Relaxed structures from a DFT study of N,N'-dimethyl-2,4-pentanediimine (enamine) adsorbed on hydroxylated α-Al2O3(0001), with 15.3 bridging OH per nm²

They can include metastable forms and reference structures, such as a clean host or a free molecule. Learned potentials proposed many of the starting structures, and made any amorphous part.

The free adsorbate (C7H14N2), relaxed in r2SCAN+rVV10:
23
C7H14N2
C 2.485 0.912 1.402
N 1.27 0.547 0.711
C 0.97 -0.716 0.597
C 1.853 -1.801 1.161
C -0.223 -1.131 -0.077
C -1.137 -0.273 -0.649
C -2.362 -0.791 -1.332
N -0.953 1.057 -0.608
C -1.847 2.035 -1.171
H 2.581 1.998 1.411
H 3.384 0.504 0.922
H 2.498 0.57 2.445
H 1.446 -2.791 0.967
H 2.856 -1.747 0.73
H 1.972 -1.68 2.241
H -0.424 -2.191 -0.143
H -2.389 -0.481 -2.381
H -2.391 -1.876 -1.292
H -3.269 -0.402 -0.863
H -0.081 1.32 -0.113
H -1.964 1.916 -2.253
H -2.843 1.998 -0.719
H -1.433 3.024 -0.987

A slab (Al49C7H35N2O84), relaxed in r2SCAN+rVV10 with the first 35 atoms held:
177
Lattice="12.5758 0 0 -6.2879 10.891 0 0 0 31" pbc="T T F"
Al 0.001 0 5
Al 8.085 1.556 5
Al 3.594 3.112 5
Al -0.897 4.668 5
Al 7.187 6.224 5
Al 2.696 7.78 5
Al -1.796 9.335 5
O 11.002 0.59 5.137
O 1.299 1.069 5.137
O 3.871 1.453 5.137
O 6.511 2.146 5.137
O 9.383 2.625 5.137
O -0.621 3.009 5.137
O 2.019 3.702 5.137
O 4.892 4.181 5.137
O 7.464 4.565 5.137
O -2.472 5.258 5.137
O 0.401 5.737 5.137
O 2.972 6.121 5.137
O 5.612 6.814 5.137
O -4.091 7.293 5.137
O -1.519 7.677 5.137
O 1.121 8.369 5.137
O 3.994 8.848 5.137
O 6.565 9.233 5.137
O -3.37 9.925 5.137
O -0.498 10.404 5.137
O 2.074 10.789 5.137
Al 5.391 1.038 6.002
Al 0.899 2.594 6.002
Al 8.984 4.149 6.002
Al 4.492 5.705 6.002
Al 0.001 7.261 6.002
Al -4.49 8.817 6.002
Al 3.594 10.373 6.002
Al 2.696 0.52 6.282
Al 10.781 2.073 6.28
Al 6.288 3.631 6.281
Al 1.798 5.186 6.281
Al -2.696 6.744 6.281
Al 5.392 8.298 6.282
Al 0.898 9.854 6.28
O 4.275 0.068 7.279
O 6.791 0.559 7.273
O 9.602 0.932 7.278
O -0.216 1.622 7.282
O 2.297 2.118 7.278
O 5.108 2.491 7.277
O 7.872 3.175 7.28
O 10.381 3.672 7.279
O 0.612 4.046 7.28
O 3.376 4.734 7.283
O 5.892 5.225 7.278
O 8.697 5.6 7.282
O -1.118 6.291 7.281
O 1.397 6.782 7.278
O 4.208 7.153 7.28
O 6.971 7.844 7.28
O -3.09 8.338 7.282
O -0.286 8.71 7.28
O 2.481 9.398 7.279
O 4.997 9.893 7.277
O -4.773 10.268 7.28
Al 8.088 1.55 8.146
Al -0.899 4.67 8.144
Al 2.696 7.776 8.147
Al 3.594 3.111 8.157
Al 7.183 6.224 8.153
Al -1.797 9.341 8.156
Al -6.282 10.89 8.159
Al 5.387 1.042 8.608
Al 0.897 2.595 8.615
Al 8.979 4.144 8.606
Al 4.486 5.703 8.616
Al -0.002 7.266 8.607
Al -4.486 8.82 8.613
Al 3.603 10.365 8.608
O 8.369 0.119 9.451
O 11.197 0.461 9.466
O 1.114 0.966 9.464
O 3.874 1.691 9.454
O 6.7 2.029 9.461
O 9.2 2.515 9.471
O -0.637 3.232 9.464
O 2.196 3.597 9.471
O 4.707 4.078 9.471
O 7.465 4.767 9.47
O -2.301 5.147 9.473
O 0.202 5.635 9.463
O 2.959 6.346 9.47
O 5.801 6.685 9.471
O 8.293 7.186 9.471
O -1.517 7.899 9.476
O 1.305 8.263 9.465
O 3.824 8.735 9.46
O 6.576 9.444 9.471
O -3.178 9.816 9.473
O -0.674 10.299 9.45
Al 2.713 0.545 10.389
Al 10.786 2.048 10.372
Al 6.289 3.608 10.391
Al 1.778 5.187 10.403
Al -2.7 6.768 10.383
Al 5.412 8.283 10.392
Al 0.911 9.868 10.383
Al 0.018 0.007 10.742
Al 8.066 1.545 10.717
Al 3.572 3.155 10.735
Al -0.932 4.671 10.702
Al 7.178 6.188 10.728
Al 2.695 7.805 10.707
Al -1.766 9.366 10.732
O 4.103 0.007 11.595
O 6.921 0.448 11.569
H 4.856 0.62 11.633
O 9.617 1.087 11.551
O -0.431 1.554 11.603
O 2.444 2.031 11.591
H 0.33 2.159 11.641
O 5.112 2.658 11.569
O 7.661 3.047 11.647
O 10.471 3.58 11.623
O 0.592 4.248 11.573
O 3.152 4.686 11.618
O 6.06 5.073 11.62
O 8.729 5.902 11.632
O -1.354 6.183 11.632
O 1.486 6.734 11.601
O 4.216 7.31 11.566
O 6.753 7.703 11.639
O -2.981 8.298 11.6
O -0.238 8.981 11.633
O 2.304 9.331 11.598
O 5.182 9.762 11.621
H 3.055 9.947 11.624
O -4.729 10.564 11.634
H 8.496 3.53 11.652
H 3.887 5.321 11.655
H -0.499 6.621 11.718
H 7.593 8.173 11.688
H 0.182 8.124 11.775
H 9.162 5.094 11.92
H -4.302 9.733 11.862
H 7.153 0.107 12.433
H 2.733 1.621 12.41
H -2.703 7.932 12.444
H 9.807 1.265 12.471
H 5.281 2.901 12.479
H -1.699 3.303 12.451
H 0.709 4.45 12.515
H 6.452 4.818 12.458
H 1.809 6.49 12.484
H 4.358 7.553 12.481
H 5.576 9.496 12.455
H 1.183 2.408 13.776
H 1.185 9.215 13.874
H -1.128 8.597 13.954
H 3.31 3.293 14.053
H -2.11 7.186 14.399
N 0.846 4.379 14.501
H -0.204 5.857 14.512
H -0.361 2.685 14.567
C 0.7 2.939 14.603
N -0.084 6.879 14.572
C 2.036 4.899 14.657
C 2.219 6.318 14.676
C 1.195 7.254 14.69
C -1.222 7.763 14.655
C 3.26 4.043 14.844
H 4.17 4.641 14.818
H 3.228 6.691 14.789
C 1.488 8.714 14.797
H 2.553 8.882 14.941
H 1.105 2.54 15.541
H 0.941 9.165 15.628
H -1.359 8.168 15.663
H 3.219 3.513 15.8

A slab (Al49C7H35N2O84), relaxed in r2SCAN+rVV10 with the first 35 atoms held:
177
Lattice="12.5758 0 0 -6.2879 10.891 0 0 0 31" pbc="T T F"
Al 0.001 0 5
Al 8.085 1.556 5
Al 3.594 3.112 5
Al -0.897 4.668 5
Al 7.187 6.224 5
Al 2.696 7.78 5
Al -1.796 9.335 5
O 11.002 0.59 5.137
O 1.299 1.069 5.137
O 3.871 1.453 5.137
O 6.511 2.146 5.137
O 9.383 2.625 5.137
O -0.621 3.009 5.137
O 2.019 3.702 5.137
O 4.892 4.181 5.137
O 7.464 4.565 5.137
O -2.472 5.258 5.137
O 0.401 5.737 5.137
O 2.972 6.121 5.137
O 5.612 6.814 5.137
O -4.091 7.293 5.137
O -1.519 7.677 5.137
O 1.121 8.369 5.137
O 3.994 8.848 5.137
O 6.565 9.233 5.137
O -3.37 9.925 5.137
O -0.498 10.404 5.137
O 2.074 10.789 5.137
Al 5.391 1.038 6.002
Al 0.899 2.594 6.002
Al 8.984 4.149 6.002
Al 4.492 5.705 6.002
Al 0.001 7.261 6.002
Al -4.49 8.817 6.002
Al 3.594 10.373 6.002
Al 2.695 0.519 6.281
Al 10.78 2.075 6.28
Al 6.289 3.631 6.281
Al 1.796 5.188 6.281
Al -2.693 6.742 6.281
Al 5.391 8.298 6.281
Al 0.898 9.854 6.281
O 4.272 0.067 7.283
O 6.787 0.559 7.278
O 9.597 0.932 7.278
O -0.217 1.621 7.279
O 2.295 2.116 7.279
O 5.104 2.488 7.279
O 7.869 3.176 7.28
O 10.384 3.669 7.279
O 0.613 4.044 7.279
O 3.377 4.734 7.279
O 5.892 5.227 7.277
O 8.702 5.599 7.28
O -1.115 6.29 7.28
O 1.399 6.784 7.277
O 4.21 7.157 7.278
O 6.972 7.843 7.282
O -3.092 8.34 7.279
O -0.284 8.714 7.278
O 2.48 9.4 7.28
O 4.993 9.893 7.277
O -4.775 10.268 7.28
Al 0.001 0 8.146
Al 8.084 1.553 8.149
Al 3.592 3.114 8.147
Al -0.897 4.67 8.157
Al 7.191 6.218 8.152
Al 2.697 7.777 8.152
Al -1.795 9.335 8.153
Al 5.38 1.042 8.614
Al 0.898 2.597 8.609
Al 8.986 4.147 8.613
Al 4.492 5.707 8.609
Al -0.001 7.265 8.613
Al -4.491 8.812 8.613
Al 3.587 10.37 8.609
O 8.358 0.121 9.461
O 11.182 0.47 9.465
O 1.102 0.966 9.47
O 3.854 1.682 9.467
O 6.691 2.035 9.468
O 9.198 2.517 9.466
O -0.617 3.218 9.469
O 2.199 3.602 9.468
O 4.712 4.075 9.458
O 7.467 4.784 9.466
O -2.279 5.134 9.471
O 0.213 5.633 9.463
O 2.976 6.354 9.456
O 5.802 6.695 9.469
O 8.306 7.183 9.468
O -1.52 7.904 9.463
O 1.306 8.265 9.464
O 3.811 8.745 9.467
O 6.564 9.447 9.466
O -3.198 9.814 9.476
O -0.691 10.303 9.465
Al 2.679 0.524 10.394
Al 10.781 2.066 10.382
Al 6.291 3.628 10.394
Al 1.801 5.22 10.389
Al -2.677 6.731 10.385
Al 5.392 8.279 10.388
Al 0.895 9.856 10.386
Al 8.062 1.576 10.719
Al 3.58 3.151 10.707
Al -0.887 4.665 10.736
Al 7.178 6.237 10.725
Al 2.679 7.814 10.727
Al -1.827 9.365 10.724
Al 6.249 10.872 10.711
O 4.05 0.01 11.609
O 6.935 0.449 11.604
H 4.792 0.639 11.63
O 9.602 1.093 11.566
O -0.452 1.483 11.65
O 2.394 2.066 11.613
O 5.102 2.653 11.561
O 7.665 3.094 11.632
O -2.023 3.537 11.61
O 0.654 4.323 11.636
O 3.19 4.675 11.605
O 6.046 5.108 11.609
H 3.941 5.292 11.63
O 8.719 5.759 11.57
O -1.307 6.199 11.621
O 1.534 6.702 11.58
H -0.54 6.797 11.645
O 4.216 7.311 11.566
O 6.772 7.756 11.633
O -2.932 8.217 11.62
O -0.284 8.895 11.569
O 2.271 9.332 11.63
O 5.134 9.748 11.612
O -4.783 10.466 11.592
H 0.387 1.957 11.703
H 8.413 3.715 11.651
H 7.525 8.37 11.667
H 3.017 9.956 11.651
H 1.1 3.49 11.83
H 7.32 0.168 12.436
H -1.636 3.249 12.441
H 6.424 4.814 12.441
H 1.821 6.34 12.42
H -2.507 7.903 12.423
H 5.547 9.473 12.434
H 9.764 1.363 12.469
H 2.758 1.84 12.482
H 5.215 2.864 12.488
H 8.883 6.023 12.475
H 4.381 7.574 12.471
H -0.09 9.12 12.478
H -4.687 10.819 12.482
H 5.27 0.216 13.816
H 0.978 5.209 13.942
H -2.829 9.758 13.865
H -0.591 3.751 14.071
H 5.846 1.781 14.396
H 2.656 5.444 14.449
N 3.779 1.542 14.534
C 5.117 0.989 14.578
H -1.017 2.103 14.606
H 2.957 3.137 14.57
N 1.994 3.504 14.617
H 0.623 0.479 14.748
C 2.77 0.718 14.665
C 1.425 1.202 14.679
C 1.068 2.542 14.681
C 1.73 4.92 14.68
C -0.365 2.955 14.786
C -3.319 10.119 14.775
H -4.265 9.593 14.894
H 5.348 0.549 15.557
H -2.672 9.872 15.62
H 1.391 5.233 15.674
H -0.578 3.354 15.782

A slab (Al49C7H35N2O84), relaxed in r2SCAN+rVV10 with the first 35 atoms held:
177
Lattice="12.5758 0 0 -6.2879 10.891 0 0 0 31" pbc="T T F"
Al 0.001 0 5
Al 8.085 1.556 5
Al 3.594 3.112 5
Al -0.897 4.668 5
Al 7.187 6.224 5
Al 2.696 7.78 5
Al -1.796 9.335 5
O 11.002 0.59 5.137
O 1.299 1.069 5.137
O 3.871 1.453 5.137
O 6.511 2.146 5.137
O 9.383 2.625 5.137
O -0.621 3.009 5.137
O 2.019 3.702 5.137
O 4.892 4.181 5.137
O 7.464 4.565 5.137
O -2.472 5.258 5.137
O 0.401 5.737 5.137
O 2.972 6.121 5.137
O 5.612 6.814 5.137
O -4.091 7.293 5.137
O -1.519 7.677 5.137
O 1.121 8.369 5.137
O 3.994 8.848 5.137
O 6.565 9.233 5.137
O -3.37 9.925 5.137
O -0.498 10.404 5.137
O 2.074 10.789 5.137
Al 5.391 1.038 6.002
Al 0.899 2.594 6.002
Al 8.984 4.149 6.002
Al 4.492 5.705 6.002
Al 0.001 7.261 6.002
Al -4.49 8.817 6.002
Al 3.594 10.373 6.002
Al 2.696 0.519 6.281
Al 10.78 2.075 6.28
Al 6.288 3.631 6.281
Al 1.797 5.186 6.281
Al -2.694 6.743 6.281
Al 5.391 8.298 6.281
Al 0.898 9.854 6.281
O 4.275 0.065 7.281
O 6.789 0.558 7.277
O 9.597 0.933 7.28
O -0.218 1.621 7.279
O 2.297 2.115 7.275
O 5.106 2.489 7.279
O 7.869 3.178 7.281
O 10.381 3.671 7.278
O 0.614 4.045 7.277
O 3.378 4.734 7.279
O 5.891 5.228 7.279
O 8.7 5.601 7.28
O -1.115 6.288 7.282
O 1.399 6.782 7.279
O 4.209 7.157 7.28
O 6.97 7.844 7.282
O -3.092 8.338 7.28
O -0.284 8.712 7.28
O 2.479 9.4 7.281
O 4.992 9.894 7.278
O -4.774 10.266 7.278
Al 0.004 0 8.148
Al 8.084 1.554 8.149
Al 3.592 3.11 8.15
Al -0.896 4.665 8.152
Al 7.188 6.222 8.152
Al 2.695 7.777 8.15
Al -1.795 9.335 8.154
Al 5.383 1.039 8.614
Al 0.898 2.594 8.612
Al 8.981 4.15 8.611
Al 4.488 5.704 8.61
Al -0.003 7.261 8.612
Al -4.491 8.819 8.612
Al 3.59 10.373 8.609
O 8.362 0.12 9.466
O 11.182 0.472 9.47
O 1.111 0.963 9.459
O 3.862 1.675 9.461
O 6.698 2.032 9.464
O 9.198 2.521 9.468
O -0.626 3.232 9.458
O 2.206 3.597 9.457
O 4.706 4.077 9.464
O 7.462 4.788 9.465
O -2.29 5.144 9.473
O 0.212 5.631 9.466
O 2.971 6.346 9.465
O 5.795 6.699 9.472
O 8.297 7.188 9.47
O -1.52 7.9 9.466
O 1.304 8.259 9.468
O 3.806 8.744 9.466
O 6.564 9.452 9.463
O -3.19 9.812 9.476
O -0.685 10.3 9.467
Al 2.693 0.52 10.411
Al 10.783 2.072 10.382
Al 6.287 3.627 10.384
Al 1.798 5.184 10.386
Al -2.692 6.741 10.385
Al 5.389 8.294 10.376
Al 0.897 9.853 10.387
Al 12.558 0.016 10.712
Al 8.063 1.575 10.719
Al 3.571 3.127 10.719
Al -0.92 4.686 10.725
Al 7.165 6.241 10.726
Al 2.672 7.799 10.722
Al -1.821 9.36 10.726
O 5.119 2.646 11.542
O 6.944 0.443 11.615
O 9.603 1.102 11.58
O -0.42 1.54 11.612
O 2.435 2.012 11.592
H 0.342 2.145 11.634
O 7.664 3.095 11.631
O -2.03 3.548 11.627
O 0.627 4.21 11.55
O 3.176 4.654 11.627
O 6.042 5.108 11.616
H 3.929 5.271 11.636
O 8.708 5.763 11.57
O -1.32 6.209 11.632
O 1.538 6.671 11.597
H -0.559 6.816 11.647
O 4.214 7.324 11.572
O 6.768 7.767 11.634
O -2.938 8.218 11.621
O -0.279 8.882 11.573
O 2.273 9.319 11.633
O 5.155 9.77 11.624
O -4.777 10.451 11.584
O -2.222 10.873 11.635
H 4.804 0.613 11.663
H 8.414 3.714 11.651
H 7.527 8.377 11.651
H 3.023 9.937 11.659
H 7.359 0.151 12.431
H -1.584 3.246 12.424
H 6.444 4.801 12.432
H 1.884 6.39 12.447
H -2.506 7.91 12.421
H 5.63 9.421 12.383
H 9.733 1.439 12.466
H 2.716 1.856 12.503
H 5.29 2.839 12.462
H 0.816 4.339 12.479
H 8.877 6.027 12.473
H 4.365 7.618 12.469
H -0.121 9.17 12.471
H -4.66 10.829 12.462
H 11.421 0.247 13.776
H 4.481 4.033 13.954
H 2.669 5.205 14.116
H 6.845 9.449 14.224
H -3.982 9.408 14.34
N 1.51 0.416 14.516
H 5.176 2.5 14.544
H 2.431 0.883 14.577
N 3.098 2.551 14.585
C 11.673 0.747 14.716
C 0.487 1.29 14.654
C 0.721 2.647 14.711
C 4.373 3.226 14.694
C 2.012 3.263 14.721
C -4.876 9.881 14.746
H -0.143 3.292 14.801
H 10.963 1.557 14.874
C 2.061 4.758 14.908
H 1.064 5.2 14.896
H 11.559 0.027 15.53
H 4.524 3.677 15.683
H -4.96 9.634 15.81
H 2.536 5.015 15.859

A slab (Al49C7H35N2O84), relaxed in r2SCAN+rVV10 with the first 35 atoms held:
177
Lattice="12.5758 0 0 -6.2879 10.891 0 0 0 31" pbc="T T F"
Al 0.001 0 5
Al 8.085 1.556 5
Al 3.594 3.112 5
Al -0.897 4.668 5
Al 7.187 6.224 5
Al 2.696 7.78 5
Al -1.796 9.335 5
O 11.002 0.59 5.137
O 1.299 1.069 5.137
O 3.871 1.453 5.137
O 6.511 2.146 5.137
O 9.383 2.625 5.137
O -0.621 3.009 5.137
O 2.019 3.702 5.137
O 4.892 4.181 5.137
O 7.464 4.565 5.137
O -2.472 5.258 5.137
O 0.401 5.737 5.137
O 2.972 6.121 5.137
O 5.612 6.814 5.137
O -4.091 7.293 5.137
O -1.519 7.677 5.137
O 1.121 8.369 5.137
O 3.994 8.848 5.137
O 6.565 9.233 5.137
O -3.37 9.925 5.137
O -0.498 10.404 5.137
O 2.074 10.789 5.137
Al 5.391 1.038 6.002
Al 0.899 2.594 6.002
Al 8.984 4.149 6.002
Al 4.492 5.705 6.002
Al 0.001 7.261 6.002
Al -4.49 8.817 6.002
Al 3.594 10.373 6.002
Al 2.696 0.519 6.281
Al 10.78 2.075 6.281
Al 6.289 3.631 6.281
Al 1.797 5.187 6.281
Al -2.694 6.742 6.281
Al 5.391 8.299 6.281
Al 0.899 9.854 6.28
O 4.277 0.067 7.279
O 6.79 0.56 7.278
O 9.599 0.933 7.28
O -0.216 1.621 7.282
O 2.298 2.115 7.279
O 5.107 2.489 7.28
O 7.869 3.177 7.281
O 10.383 3.671 7.28
O 0.615 4.045 7.28
O 3.377 4.733 7.282
O 5.89 5.227 7.278
O 8.7 5.599 7.278
O -1.114 6.288 7.281
O 1.399 6.782 7.278
O 4.207 7.157 7.279
O 6.969 7.845 7.279
O -3.092 8.338 7.276
O -0.283 8.712 7.279
O 2.479 9.401 7.28
O 4.992 9.895 7.278
O -4.775 10.269 7.277
Al 8.087 1.555 8.15
Al 2.696 7.778 8.149
Al -1.797 9.333 8.149
Al 3.595 3.11 8.151
Al -0.897 4.667 8.154
Al 7.189 6.223 8.151
Al -6.285 10.889 8.152
Al 5.388 1.038 8.609
Al 0.896 2.594 8.613
Al 8.983 4.152 8.613
Al 4.489 5.706 8.611
Al -0.006 7.262 8.612
Al -4.492 8.816 8.613
Al 3.593 10.374 8.611
O 8.362 0.121 9.463
O 11.186 0.477 9.472
O 1.112 0.965 9.468
O 3.871 1.677 9.466
O 6.694 2.032 9.469
O 9.198 2.52 9.466
O -0.622 3.234 9.466
O 2.204 3.59 9.47
O 4.705 4.076 9.467
O 7.461 4.786 9.461
O -2.29 5.146 9.474
O 0.215 5.634 9.468
O 2.972 6.344 9.467
O 5.792 6.698 9.47
O 8.296 7.185 9.46
O -1.524 7.899 9.462
O 1.308 8.256 9.466
O 3.808 8.746 9.467
O 6.562 9.457 9.459
O -3.183 9.82 9.458
O -0.682 10.3 9.463
Al 2.697 0.517 10.385
Al 10.783 2.075 10.388
Al 6.29 3.629 10.381
Al 1.797 5.185 10.386
Al -2.701 6.742 10.411
Al 5.394 8.296 10.383
Al 0.9 9.853 10.379
Al 12.555 0.02 10.726
Al 8.065 1.575 10.721
Al 3.573 3.132 10.723
Al -0.922 4.693 10.726
Al 7.168 6.24 10.721
Al 2.673 7.799 10.719
Al -1.817 9.348 10.716
O -0.269 8.872 11.549
O 6.942 0.441 11.614
H 4.835 0.603 11.632
O 9.605 1.097 11.569
O -0.422 1.542 11.631
O 2.446 2 11.606
O 5.115 2.655 11.572
O 7.668 3.099 11.623
O -2.045 3.555 11.613
H 8.42 3.718 11.633
O 0.621 4.213 11.571
O 3.174 4.653 11.633
O 6.047 5.104 11.619
O 8.7 5.782 11.583
O -1.317 6.211 11.635
O 1.557 6.665 11.622
H -0.575 6.838 11.645
O 4.211 7.331 11.581
O 6.761 7.765 11.616
O -2.957 8.235 11.582
H 7.527 8.365 11.644
O 2.273 9.321 11.63
O 5.155 9.774 11.626
H 3.025 9.938 11.65
O -4.761 10.436 11.555
O -2.206 10.877 11.625
H 0.333 2.155 11.651
H 3.928 5.267 11.655
H 7.358 0.141 12.426
H 2.818 1.714 12.443
H -1.643 3.271 12.438
H 6.497 4.796 12.411
H 1.994 6.362 12.423
H 5.598 9.469 12.424
H 9.776 1.361 12.472
H 5.277 2.946 12.469
H 0.781 4.492 12.472
H 8.803 6.074 12.498
H 4.341 7.676 12.464
H -2.679 8.012 12.478
H -0.083 9.099 12.457
H -4.583 10.583 12.482
H 8.344 4.279 13.946
H 5.551 6.513 13.913
H -2.467 10.769 13.937
H -0.397 7.607 14.258
H 6.717 4.769 14.449
H -0.704 9.342 14.431
N 8.252 6.275 14.547
C 7.788 4.908 14.644
H -2.741 7.126 14.585
N -2.383 8.096 14.571
C 7.413 7.266 14.669
C -4.692 8.619 14.724
C -3.372 9.006 14.727
C 5.921 7.066 14.781
H 5.406 8.025 14.829
C -0.981 8.353 14.799
H 7.142 9.402 14.812
C -2.993 10.447 14.844
H 2.403 0.168 14.972
H 7.979 4.52 15.652
H 5.66 6.497 15.677
H -2.335 10.622 15.698
H -0.712 8.306 15.861

A slab (Al49H21O84), relaxed in r2SCAN+rVV10 with the first 35 atoms held:
154
Lattice="12.5758 0 0 -6.2879 10.891 0 0 0 24" pbc="T T F"
Al 0.001 0 5
Al 8.085 1.556 5
Al 3.594 3.112 5
Al -0.897 4.668 5
Al 7.187 6.224 5
Al 2.696 7.78 5
Al -1.796 9.335 5
O 11.002 0.59 5.137
O 1.299 1.069 5.137
O 3.871 1.453 5.137
O 6.511 2.146 5.137
O 9.383 2.625 5.137
O -0.621 3.009 5.137
O 2.019 3.702 5.137
O 4.892 4.181 5.137
O 7.464 4.565 5.137
O -2.472 5.258 5.137
O 0.401 5.737 5.137
O 2.972 6.121 5.137
O 5.612 6.814 5.137
O -4.091 7.293 5.137
O -1.519 7.677 5.137
O 1.121 8.369 5.137
O 3.994 8.848 5.137
O 6.565 9.233 5.137
O -3.37 9.925 5.137
O -0.498 10.404 5.137
O 2.074 10.789 5.137
Al 5.391 1.038 6.002
Al 0.899 2.594 6.002
Al 8.984 4.149 6.002
Al 4.492 5.705 6.002
Al 0.001 7.261 6.002
Al -4.49 8.817 6.002
Al 3.594 10.373 6.002
Al 2.696 0.52 6.282
Al 10.781 2.073 6.28
Al 6.289 3.631 6.281
Al 1.798 5.186 6.281
Al -2.696 6.744 6.281
Al 5.392 8.299 6.282
Al 0.898 9.855 6.281
O 4.275 0.068 7.28
O 6.79 0.558 7.274
O 9.601 0.932 7.278
O -0.217 1.624 7.282
O 2.296 2.119 7.277
O 5.108 2.491 7.277
O 7.872 3.175 7.28
O 10.381 3.671 7.279
O 0.612 4.047 7.28
O 3.377 4.735 7.283
O 5.892 5.225 7.278
O 8.698 5.6 7.282
O -1.117 6.291 7.282
O 1.398 6.782 7.28
O 4.208 7.154 7.28
O 6.971 7.844 7.279
O -3.09 8.338 7.282
O -0.286 8.71 7.281
O 2.481 9.399 7.279
O 4.996 9.893 7.277
O -4.773 10.268 7.279
Al 8.086 1.55 8.149
Al -0.901 4.67 8.142
Al 2.697 7.778 8.146
Al 0.006 -0.001 8.158
Al 3.595 3.11 8.156
Al 7.185 6.224 8.153
Al -1.798 9.342 8.16
Al 5.386 1.04 8.612
Al 0.897 2.594 8.613
Al 8.979 4.144 8.607
Al 4.491 5.703 8.613
Al -0.004 7.271 8.607
Al -4.486 8.821 8.614
Al 3.602 10.368 8.609
O 8.367 0.117 9.453
O 11.196 0.463 9.465
O 1.112 0.967 9.463
O 3.87 1.692 9.455
O 6.7 2.029 9.461
O 9.201 2.515 9.472
O -0.633 3.235 9.467
O 2.199 3.601 9.464
O 4.705 4.08 9.474
O 7.464 4.767 9.468
O -2.299 5.147 9.471
O 0.207 5.637 9.466
O 2.965 6.348 9.47
O 5.801 6.685 9.469
O 8.293 7.186 9.47
O -1.52 7.9 9.475
O 1.307 8.259 9.47
O 3.824 8.736 9.46
O 6.574 9.444 9.468
O -3.182 9.816 9.474
O -0.677 10.297 9.454
Al 2.708 0.546 10.395
Al 10.787 2.05 10.372
Al 6.288 3.607 10.393
Al 1.789 5.189 10.374
Al -2.702 6.769 10.384
Al 5.414 8.283 10.389
Al 0.906 9.867 10.391
Al 0.014 0.005 10.74
Al 8.066 1.543 10.721
Al 3.57 3.152 10.737
Al -0.933 4.676 10.702
Al 7.179 6.187 10.728
Al 2.698 7.814 10.707
Al -1.774 9.369 10.74
O 9.621 1.093 11.549
O 4.091 0.013 11.59
O 6.923 0.45 11.572
H 4.845 0.624 11.637
O -0.43 1.554 11.606
O 2.424 2.041 11.582
H 0.348 2.138 11.638
O 5.11 2.658 11.567
O 7.66 3.051 11.644
H 8.491 3.54 11.643
O 10.476 3.588 11.624
O 0.605 4.241 11.558
O 3.148 4.689 11.624
O 6.056 5.075 11.614
H 3.895 5.311 11.649
O 8.732 5.9 11.626
O -1.336 6.199 11.619
H -0.497 6.673 11.623
O 1.498 6.731 11.615
O 4.215 7.311 11.57
O 6.752 7.703 11.636
O -2.982 8.296 11.607
O -0.247 8.998 11.63
O 2.3 9.329 11.604
O 5.178 9.761 11.618
H 3.046 9.949 11.634
O -4.736 10.565 11.633
H 7.592 8.173 11.691
H 9.159 5.1 11.939
H 0.175 8.189 11.927
H -4.307 9.739 11.876
H 7.129 0.093 12.437
H 2.664 1.668 12.432
H 1.874 6.435 12.45
H 9.808 1.242 12.475
H 5.28 2.87 12.483
H -1.712 3.288 12.451
H 0.804 4.395 12.48
H 6.428 4.827 12.463
H 4.38 7.586 12.472
H -2.705 7.938 12.456
H 5.572 9.504 12.456
